Relaxed structures from a DFT study of these cases:
- an O vacancy with added NH near the interface of amorphous SiO2 on amorphous InGaZnO4 (model 2)
- an O vacancy near the interface of amorphous SiO2 on amorphous InGaZnO4 (model 2)

They can include metastable forms and reference structures, such as a clean host or a free molecule. Learned potentials proposed many of the starting structures, and made any amorphous part.

A periodic cell (Ga20HIn20NO149Si35Zn20), relaxed in HSE06:
246
Lattice="11 0 0 0 11 0 0 0 26.7144" pbc="T T T"
O 6.966 1.386 0.095
In 8.363 5.683 0.056
In 0.015 9.012 0.071
O 3.54 9.037 0.12
Zn 9.023 1.113 0.189
O 7.239 3.879 0.515
Zn 10.713 3.481 0.619
O 6.737 6.86 0.734
Zn 5.886 0.09 0.904
O 6.825 9.425 0.909
O 9.756 10.521 0.976
Ga 2.558 10.506 1.093
Zn 2.7 7.544 1.228
O 9.785 7.814 1.321
O 9.5 2.352 1.732
Zn 2.343 2.559 1.723
O 4.002 6.231 1.705
O 4.248 0.015 1.776
O 1.476 9.163 1.809
O 0.98 4.042 2.03
O 9.066 5.295 2.049
O 1.642 0.84 2.134
Zn 10.749 6.508 2.315
In 8.53 9.2 2.256
Zn 10.572 0.731 2.416
In 7.921 3.407 2.574
In 5.754 6.645 2.593
O 3.553 3.33 2.932
O 1.534 6.811 2.897
In 2.881 5.243 3.203
O 6.634 1.987 3.357
O 7.488 7.625 3.451
Ga 4.584 10.252 3.453
O 8.967 10.776 3.538
O 6.785 5.051 3.636
Ga 1.688 8.557 3.637
O 3.593 8.729 3.669
Ga 8.511 5.961 3.785
O 6.375 10.177 3.781
In 0.113 3.621 3.861
Zn 4.833 2.376 3.977
Zn 1.92 0.77 4.219
O 0.178 1.631 4.222
Ga 7.402 0.638 4.378
O 9.164 4.026 4.376
O 4.483 6.237 4.42
O 10.104 6.652 4.364
O 3.869 0.611 4.473
O 0.965 9.983 4.623
O 1.624 4.6 5.04
Zn 10.109 0.115 5.145
Zn 6.891 8.669 5.129
Ga 5.773 5.124 5.319
Ga 3.751 7.681 5.446
O 1.868 7.734 5.475
O 8.599 1.325 5.639
O 4.612 3.627 5.554
O 5.014 8.998 5.981
Ga 2.82 3.571 6.073
In 0.177 6.494 6.147
O 6.656 6.715 6.139
O 8.251 9.572 6.166
O 6.128 0.973 6.299
O 2.393 1.77 6.284
In 8.994 3.231 6.38
O 7.048 4.224 6.438
In 4.274 0.079 6.506
Ga 1.089 9.471 6.48
O 10.996 0.01 6.91
O 9.538 5.308 7.121
O 3.977 6.657 7.058
Zn 7.808 0.347 7.261
Zn 6.145 2.688 7.3
O 10.871 3.031 7.332
O 2.687 9.924 7.3
Ga 0.883 1.521 7.359
Ga 7.73 5.796 7.356
N 10.913 8.279 7.405
Zn 5.567 7.742 7.491
Ga 9.117 8.837 7.59
O 2.881 4.001 7.85
O 8.056 2.285 8.144
O 1.132 5.978 8.24
Ga 3.004 5.795 8.311
O 8.183 7.419 8.373
O 4.395 0.64 8.626
Zn 10.885 4.51 8.57
O 8.353 10.123 8.805
Zn 3.3 2.408 8.868
O 1.549 1.387 9.099
O 5.425 3.093 9.051
O 7.178 5.279 9.112
Ga 0.671 7.692 9.076
O 5.426 8.722 9.07
In 3.593 9.704 9.181
H 0.913 10.613 9.404
O 2.489 7.873 9.64
Ga 8.545 2.792 9.819
O 4.098 5.758 9.827
Ga 8.719 6.27 9.83
Ga 5.63 4.692 9.936
O 0.494 9.947 9.988
O 9.489 4.477 10.138
Zn 9.649 10.733 10.1
O 9.909 1.632 10.251
O 10.325 7.26 10.251
In 7.054 9 10.26
In 5.295 1.397 10.425
Ga 0.66 2.04 10.561
O 3.644 2.62 10.84
O 1.038 3.819 10.913
O 7.332 2.2 11.128
Ga 3.604 7.112 11.132
O 3.475 10.567 11.077
O 7.861 7.186 11.201
O 6.09 10.66 11.284
O 8.698 9.788 11.567
Ga 2.748 3.921 11.678
O 5.876 4.781 11.771
In 1.589 10.165 11.82
Zn 10.568 4.704 11.928
O 5.228 7.862 11.877
O 0.908 1.139 12.135
O 2.948 5.701 12.254
In 9.615 7.993 12.292
O 2.659 8.294 12.341
In 7.564 0.427 12.489
Zn 6.903 3.431 12.692
O 10.735 6.347 12.846
In 6.642 6.46 12.765
In 4.393 9.638 12.752
Zn 1.435 7.041 13.197
O 0.264 9.136 13.282
O 6.157 1.872 13.503
O 2.64 3.43 13.454
O 10.332 3.487 13.626
O 8.062 4.749 13.568
O 8.928 0.698 13.894
In 0.961 2.159 13.902
O 8.111 7.605 13.851
O 2.41 10.519 13.85
O 5.593 10.508 14.161
In 3.472 5.104 14.273
O 5.268 6.245 14.43
Si 1.096 9.878 14.505
Si 9.162 4.106 14.596
Si 5.589 1.012 14.762
O 0.132 0.079 15.041
O 2.161 6.498 15.089
O 4.138 1.545 15.242
Si 9.495 10.973 15.182
Si 8.131 8.11 15.386
O 8.97 9.473 15.373
O 8.312 3.022 15.455
O 3.997 8.25 15.623
O 1.635 2.495 15.746
Si 5.274 7.258 15.729
O 1.387 8.89 15.74
O 9.849 5.022 15.765
O 6.568 8.179 15.83
O 6.575 1.162 16.05
Si 3.159 2.433 16.148
Si 2.494 7.769 16.053
O 3.873 4 16.166
O 9.146 0.766 16.534
Si 7.964 1.855 16.508
O 8.808 7.21 16.52
O 5.065 6.242 16.969
Si 9.392 5.832 17.094
Si 4.647 4.758 17.436
O 2.523 7.517 17.629
O 3.174 1.958 17.675
O 5.93 3.918 17.835
O 8.263 5.047 17.937
O 7.943 2.412 18.019
O 10.558 6.191 18.153
O 0.767 0.784 18.416
Si 7.393 3.831 18.525
O 3.651 4.826 18.673
Si 2.035 1.77 18.797
Si 2.572 7.917 19.195
O 1.418 3.182 19.271
O 9.894 9.774 19.251
O 2.987 9.453 19.44
Si 10.873 0.051 19.567
Si 10.858 6.546 19.712
O 1.136 7.52 19.788
O 2.915 1.072 19.966
O 3.655 7.049 19.999
O 7.336 3.864 20.127
Si 3.797 5.461 20.164
O 9.936 1.131 20.347
O 9.697 7.429 20.431
O 0.121 5.139 20.488
Si 2.576 10.597 20.52
Si 9.308 8.992 20.593
O 0.98 10.515 20.633
Si 1.261 3.994 20.662
O 5.247 5.257 20.763
O 7.719 9.055 20.949
O 2.643 4.76 21.037
Si 6.483 4.444 21.375
Si 9.409 0.587 21.788
O 0.991 2.872 21.789
O 9.839 9.979 21.822
O 7.792 0.532 21.896
O 3.226 10.45 21.959
O 5.862 3.234 22.236
O 7.361 5.455 22.238
Si 7.273 10.004 22.218
O 5.684 9.865 22.307
O 10.053 1.513 22.934
Si 4.428 10.586 23.003
Si 0.472 2.261 23.182
O 4.88 1.087 23.363
O 9.631 4.979 23.403
O 8.82 7.386 23.36
Si 8.269 5.863 23.506
Si 5.306 2.614 23.597
O 7.878 9.716 23.702
O 1.394 1.212 24.017
O 3.954 3.345 24.162
O 0.477 3.472 24.23
O 0.949 5.991 24.283
Si 8.89 8.639 24.383
O 3.93 9.886 24.354
Si 10.784 4.885 24.503
O 6.461 2.799 24.726
O 3.235 7.334 24.778
O 10.325 9.132 24.849
O 7.545 5.61 24.893
Si 2.077 6.365 25.38
Si 4.023 8.634 25.358
O 5.601 8.289 25.46
Si 1.22 1.26 25.645
Si 3.471 3.51 25.694
O 8.177 8.149 25.781
O 2.786 4.955 25.893
O 10.228 4.891 26.043
O 10.798 1.811 26.176
O 2.381 2.367 26.235
Si 6.364 2.853 26.346
O 1.561 10.807 26.25
Si 6.764 8.204 26.545
O 4.765 3.143 26.637
O 1.337 7.14 26.582

A periodic cell (Ga20HIn20NO149Si35Zn20), relaxed in HSE06:
246
Lattice="11 0 0 0 11 0 0 0 26.7144" pbc="T T T"
In 8.369 5.714 0.03
In 0.016 9.07 0.044
O 6.986 1.426 0.14
O 3.553 9.077 0.112
Zn 9.036 1.177 0.217
O 7.249 3.916 0.512
Zn 10.753 3.527 0.565
O 6.749 6.891 0.718
Zn 5.911 0.118 0.945
O 6.852 9.46 0.893
O 9.771 10.58 0.985
Ga 2.575 10.537 1.089
Zn 2.702 7.587 1.201
O 9.796 7.887 1.3
Zn 2.4 2.562 1.705
O 4.019 6.29 1.662
O 4.257 0.045 1.786
O 9.558 2.437 1.762
O 1.483 9.187 1.783
O 1.05 4.08 1.954
O 9.095 5.351 2.021
O 1.67 0.865 2.136
Zn 10.762 6.577 2.267
In 8.541 9.258 2.262
Zn 10.605 0.741 2.416
In 7.919 3.455 2.572
In 5.769 6.697 2.575
O 3.591 3.365 2.91
O 1.541 6.839 2.914
In 2.911 5.27 3.132
O 6.637 2.049 3.377
O 7.505 7.68 3.43
Ga 4.585 10.308 3.476
O 6.798 5.108 3.61
Ga 1.671 8.614 3.605
O 8.951 10.827 3.554
In 0.069 3.603 3.694
O 3.57 8.793 3.691
Ga 8.532 6.014 3.762
O 6.383 10.237 3.76
Zn 4.837 2.433 4.015
O 0.188 1.665 4.188
Zn 1.934 0.842 4.278
O 9.192 4.094 4.346
O 10.114 6.774 4.308
Ga 7.378 0.707 4.434
O 4.481 6.3 4.376
O 3.877 0.663 4.506
O 0.948 10.031 4.582
O 1.587 4.621 4.981
Zn 10.11 0.173 5.133
Zn 6.928 8.73 5.104
Ga 5.779 5.193 5.304
Ga 3.759 7.759 5.422
O 1.814 7.822 5.48
O 4.595 3.721 5.553
O 8.634 1.39 5.651
In 0.373 6.245 5.852
O 5.062 9.053 5.945
Ga 2.82 3.677 6.12
O 6.693 6.768 6.083
O 6.176 1.011 6.242
O 8.265 9.614 6.211
O 2.377 1.891 6.279
In 9.035 3.283 6.393
O 7.079 4.255 6.381
Ga 1.123 9.511 6.429
In 4.339 0.094 6.526
O 0.084 0.126 6.82
O 9.579 5.374 6.93
O 4.036 6.716 6.981
O 2.734 9.898 7.232
Zn 7.848 0.396 7.317
Zn 6.195 2.736 7.273
Ga 7.792 5.853 7.281
Ga 0.901 1.623 7.406
O 10.858 3.13 7.458
Zn 5.62 7.786 7.46
Ga 8.98 8.851 7.697
O 1.18 6.237 7.804
N 10.915 8.775 7.831
O 2.822 4.164 7.884
O 8.046 2.262 8.159
Ga 2.998 6.019 8.291
H 10.973 9.705 8.252
O 8.203 7.366 8.393
Zn 10.97 4.776 8.463
O 4.401 0.606 8.607
Zn 3.291 2.541 8.889
O 8.234 10.104 8.916
O 5.371 3.088 8.979
O 7.147 5.244 8.978
O 1.619 1.452 9.094
O 5.36 8.703 9.058
Ga 0.563 7.636 9.245
In 3.52 9.686 9.15
O 2.454 7.716 9.606
O 4.162 5.811 9.771
O 10.483 6.21 9.756
Ga 8.537 2.562 9.894
Ga 5.626 4.679 9.874
Ga 8.628 5.972 9.894
O 9.931 1.383 10.173
Zn 9.573 10.507 10.298
In 5.284 1.375 10.37
In 6.883 8.903 10.401
Ga 0.64 1.924 10.559
O 9.062 4.199 10.573
O 10.943 9.036 10.655
O 3.687 2.636 10.854
O 0.98 3.696 10.984
O 3.232 10.466 11.016
O 7.248 1.975 11.138
Ga 3.659 7.045 11.153
O 7.999 7.124 11.191
O 5.848 10.609 11.347
Ga 2.69 3.844 11.713
O 5.975 4.766 11.685
O 8.425 9.728 11.729
O 5.317 7.848 11.848
In 1.426 9.97 11.833
Zn 10.472 4.644 11.903
O 0.839 1.004 12.142
O 2.998 5.619 12.239
In 9.629 8.068 12.344
O 2.72 8.201 12.363
In 7.335 0.316 12.647
Zn 6.973 3.381 12.591
O 10.762 6.379 12.635
In 4.308 9.667 12.716
In 6.724 6.391 12.772
Zn 1.402 7.041 13.24
O 2.604 3.39 13.496
O 0.304 8.976 13.504
O 6.129 1.956 13.588
O 8.027 4.699 13.62
O 10.314 3.458 13.668
O 2.415 10.459 13.841
O 8.876 0.64 13.901
In 0.918 2.104 13.887
O 8.167 7.533 13.884
O 5.596 10.56 14.12
In 3.453 5.094 14.269
O 5.266 6.231 14.393
Si 9.142 4.063 14.632
Si 1.139 9.864 14.604
Si 5.559 1.048 14.802
O 0.126 0.071 15.037
O 2.154 6.528 15.102
Si 9.483 10.944 15.184
O 4.09 1.509 15.277
Si 8.154 8.071 15.408
O 8.995 9.43 15.389
O 8.318 2.985 15.515
O 4.03 8.228 15.641
O 1.588 2.459 15.747
Si 5.297 7.225 15.704
O 9.832 5.016 15.774
O 6.582 8.16 15.803
O 1.483 8.97 15.897
O 6.544 1.139 16.095
Si 3.11 2.43 16.148
Si 2.534 7.77 16.097
O 3.848 3.99 16.164
Si 7.951 1.808 16.544
O 9.125 0.71 16.552
O 8.793 7.191 16.578
O 5.112 6.196 16.939
Si 9.38 5.801 17.116
Si 4.649 4.733 17.429
O 3.147 1.98 17.684
O 2.589 7.457 17.663
O 5.913 3.871 17.852
O 8.254 5 17.945
O 7.929 2.359 18.058
O 10.55 6.154 18.174
O 0.746 0.786 18.411
Si 7.381 3.788 18.535
O 3.655 4.845 18.668
Si 2.007 1.776 18.796
Si 2.583 7.904 19.215
O 9.871 9.775 19.249
O 1.388 3.188 19.269
O 2.998 9.444 19.448
Si 10.859 0.046 19.56
Si 10.857 6.547 19.721
O 1.125 7.535 19.772
O 2.888 1.074 19.962
O 7.342 3.841 20.138
O 3.636 7.04 20.062
Si 3.802 5.45 20.17
O 9.936 1.131 20.35
O 9.692 7.43 20.435
O 0.138 5.156 20.519
Si 2.563 10.595 20.512
Si 9.297 8.992 20.592
O 0.968 10.494 20.616
Si 1.261 3.993 20.665
O 5.258 5.247 20.754
O 7.707 9.055 20.946
O 2.661 4.722 21.039
Si 6.497 4.449 21.373
Si 9.403 0.589 21.787
O 0.983 2.865 21.785
O 9.826 9.979 21.823
O 7.784 0.539 21.887
O 3.207 10.468 21.957
O 7.373 5.479 22.215
Si 7.259 10.013 22.206
O 5.887 3.25 22.255
O 5.669 9.883 22.288
O 10.043 1.514 22.938
Si 4.418 10.605 22.99
Si 0.461 2.267 23.178
O 8.836 7.409 23.346
O 4.875 1.103 23.357
O 9.647 5.006 23.372
Si 8.282 5.885 23.482
Si 5.316 2.623 23.604
O 7.854 9.725 23.694
O 1.389 1.223 24.015
O 3.97 3.367 24.164
O 0.474 3.487 24.218
O 0.972 6.009 24.262
O 3.926 9.905 24.344
Si 8.89 8.666 24.364
Si 10.797 4.912 24.473
O 6.466 2.791 24.742
O 3.251 7.352 24.788
O 10.318 9.182 24.828
O 7.557 5.62 24.868
Si 2.086 6.385 25.373
Si 4.035 8.662 25.353
O 5.614 8.324 25.453
Si 1.225 1.281 25.64
Si 3.481 3.531 25.691
O 8.191 8.16 25.764
O 2.786 4.971 25.891
O 10.237 4.931 26.012
O 10.807 1.841 26.174
O 2.396 2.378 26.223
O 1.557 10.827 26.251
Si 6.37 2.877 26.359
Si 6.781 8.237 26.533
O 4.771 3.171 26.645
O 1.335 7.161 26.57

A periodic cell (Ga20HIn20NO149Si35Zn20, charge +2), relaxed in HSE06:
246
Lattice="11 0 0 0 11 0 0 0 26.7144" pbc="T T T"
In 8.374 5.636 0.031
In 10.986 8.975 0.017
O 3.54 9.003 0.109
Zn 9.041 1.097 0.197
O 6.98 1.363 0.175
O 7.255 3.839 0.547
Zn 10.781 3.451 0.571
O 6.749 6.808 0.711
Zn 5.866 0.031 0.89
O 6.786 9.365 0.898
O 9.739 10.485 0.961
Ga 2.558 10.45 1.071
Zn 2.704 7.496 1.162
O 9.785 7.794 1.304
Zn 2.446 2.455 1.675
O 3.978 6.189 1.69
O 9.618 2.356 1.843
O 1.468 9.109 1.793
O 4.228 10.977 1.794
O 1.073 3.962 2.003
O 9.091 5.266 2.046
O 1.627 0.782 2.157
In 8.494 9.158 2.214
Zn 10.736 6.467 2.259
Zn 10.563 0.603 2.423
In 5.763 6.56 2.54
In 7.924 3.364 2.581
O 1.499 6.731 2.922
O 3.568 3.244 2.975
In 2.846 5.143 3.119
O 7.466 7.585 3.421
O 6.658 1.987 3.464
Ga 4.573 10.235 3.477
O 8.952 10.73 3.508
O 6.798 5.012 3.627
Ga 1.655 8.492 3.561
In 0.042 3.356 3.674
O 3.536 8.723 3.73
Ga 8.515 5.942 3.758
O 6.362 10.162 3.785
Zn 4.848 2.361 4.069
Zn 1.933 0.707 4.18
Ga 7.412 0.594 4.433
O 0.187 1.459 4.371
O 9.212 3.964 4.361
O 4.479 6.162 4.376
O 10.062 6.703 4.381
O 3.84 0.586 4.518
O 0.936 9.886 4.669
O 1.526 4.475 5.037
Zn 6.9 8.621 5.092
Zn 10.049 10.837 5.173
Ga 5.775 5.095 5.315
Ga 3.827 7.621 5.378
O 1.857 7.583 5.476
O 8.682 1.19 5.708
O 4.556 3.625 5.675
In 0.293 6.054 5.891
O 5.044 8.969 5.962
O 8.336 9.545 6.038
O 6.651 6.681 6.144
Ga 2.75 3.583 6.197
O 6.17 0.98 6.272
Ga 1.406 9.175 6.33
In 9.055 3.121 6.357
O 7.102 4.182 6.354
In 4.328 0.094 6.537
O 2.43 1.758 6.492
O 9.635 5.131 6.992
O 3.947 6.664 7.02
Zn 6.117 2.741 7.264
Ga 7.825 5.731 7.259
O 2.73 9.952 7.294
O 10.848 10.712 7.329
Zn 7.778 0.416 7.361
Ga 0.934 1.358 7.524
O 10.86 2.825 7.46
Zn 5.553 7.698 7.494
N 10.963 9.198 7.544
Ga 9.034 8.905 7.566
O 2.55 4.2 7.941
O 0.935 6.355 8.019
O 8.005 2.317 8.156
O 8.524 7.281 8.158
Ga 2.851 6.075 8.34
Zn 0.004 4.524 8.496
O 4.436 0.678 8.629
O 8.26 10.105 8.809
Zn 3.256 2.565 8.896
O 5.304 3.224 8.949
O 7.177 5.389 9.021
O 5.456 8.733 9.041
O 1.606 1.307 9.236
Ga 0.638 8.073 9.161
In 3.652 9.767 9.225
O 2.484 7.907 9.521
H 0.903 10.68 9.573
Ga 8.573 2.845 9.807
Ga 5.62 4.813 9.848
O 4.081 5.89 9.777
Ga 8.768 6.326 9.787
O 9.526 4.542 10.061
O 0.467 9.987 10.119
Zn 9.55 10.755 10.139
O 9.903 1.645 10.241
O 10.31 7.447 10.223
In 5.327 1.517 10.388
In 6.929 9.028 10.423
Ga 0.642 2.059 10.62
O 3.657 2.681 10.844
O 1.043 3.851 10.871
O 7.313 2.28 11.084
O 3.456 10.585 11.11
Ga 3.667 7.128 11.178
O 7.873 7.207 11.151
O 6.052 10.77 11.281
O 8.624 9.829 11.607
Ga 2.737 3.951 11.705
O 5.891 4.869 11.677
Zn 10.579 4.738 11.908
O 5.293 7.965 11.869
In 1.595 10.235 11.912
O 0.899 1.196 12.204
O 2.996 5.72 12.262
In 9.614 8.053 12.297
O 2.681 8.304 12.296
In 7.486 0.473 12.57
Zn 6.871 3.504 12.638
O 10.755 6.401 12.764
In 6.679 6.479 12.773
In 4.362 9.688 12.821
Zn 1.435 7.095 13.216
O 0.299 9.134 13.332
O 6.133 1.98 13.51
O 2.577 3.482 13.471
O 8.033 4.809 13.532
O 10.3 3.563 13.596
O 8.971 0.763 13.847
O 8.132 7.639 13.835
O 2.448 10.487 13.904
In 0.896 2.237 13.965
O 5.653 10.606 14.122
In 3.45 5.129 14.314
O 5.253 6.285 14.395
Si 9.128 4.174 14.577
Si 1.107 9.894 14.571
Si 5.579 1.104 14.771
O 0.141 0.118 15.037
O 2.144 6.553 15.086
Si 9.495 0.032 15.157
O 4.106 1.577 15.228
O 8.946 9.539 15.321
O 8.293 3.074 15.417
Si 8.135 8.16 15.375
O 3.994 8.279 15.608
O 9.81 5.095 15.735
Si 5.272 7.283 15.71
O 1.617 2.546 15.785
O 6.564 8.21 15.787
O 1.387 8.928 15.817
O 6.563 1.242 16.051
Si 2.501 7.798 16.087
Si 3.146 2.458 16.172
O 3.869 4.021 16.175
O 9.14 0.827 16.499
Si 7.965 1.924 16.499
O 8.826 7.289 16.517
O 5.067 6.258 16.939
Si 9.378 5.891 17.087
Si 4.646 4.786 17.447
O 3.177 1.954 17.684
O 2.568 7.515 17.65
O 5.925 3.944 17.847
O 8.229 5.121 17.916
O 7.976 2.484 18.001
O 10.561 6.203 18.136
O 0.766 0.775 18.413
Si 7.396 3.885 18.523
O 3.64 4.858 18.673
Si 2.031 1.762 18.804
Si 2.584 7.912 19.224
O 9.891 9.767 19.235
O 1.41 3.175 19.267
O 2.991 9.449 19.465
Si 10.867 0.044 19.562
Si 10.856 6.542 19.703
O 1.138 7.509 19.785
O 2.908 1.069 19.976
O 3.657 7.046 20.043
O 7.353 3.892 20.124
Si 3.781 5.454 20.183
O 9.921 1.119 20.341
O 9.689 7.419 20.416
O 0.103 5.13 20.473
Si 2.563 10.597 20.533
Si 9.296 8.981 20.569
O 0.967 10.513 20.637
Si 1.242 3.986 20.655
O 5.223 5.207 20.785
O 7.704 9.039 20.916
O 2.621 4.749 21.042
Si 6.485 4.432 21.38
Si 9.392 0.566 21.777
O 0.97 2.866 21.789
O 9.817 9.957 21.811
O 7.774 0.513 21.891
O 3.196 10.464 21.984
O 7.342 5.463 22.24
Si 7.251 9.981 22.184
O 5.918 3.206 22.261
O 5.661 9.843 22.275
O 10.041 1.479 22.935
Si 4.425 10.57 22.994
Si 0.458 2.229 23.167
O 4.901 1.056 23.386
O 9.608 4.924 23.405
O 8.846 7.348 23.366
Si 8.264 5.839 23.499
Si 5.34 2.579 23.606
O 7.838 9.671 23.675
O 1.384 1.179 24.013
O 3.987 3.319 24.172
O 0.466 3.422 24.246
O 0.935 5.949 24.265
Si 8.875 8.625 24.352
O 3.938 9.861 24.355
Si 10.774 4.84 24.485
O 6.477 2.745 24.766
O 3.211 7.302 24.775
O 10.305 9.146 24.818
O 7.539 5.586 24.892
Si 4.017 8.598 25.333
Si 2.061 6.32 25.357
O 5.584 8.219 25.446
Si 1.218 1.223 25.631
Si 3.482 3.478 25.689
O 8.179 8.14 25.77
O 2.771 4.913 25.891
O 10.24 4.857 26.043
O 10.803 1.774 26.199
O 2.397 2.316 26.24
O 1.543 10.77 26.256
Si 6.365 2.815 26.377
Si 6.758 8.152 26.514
O 1.315 7.091 26.572
O 4.764 3.119 26.667
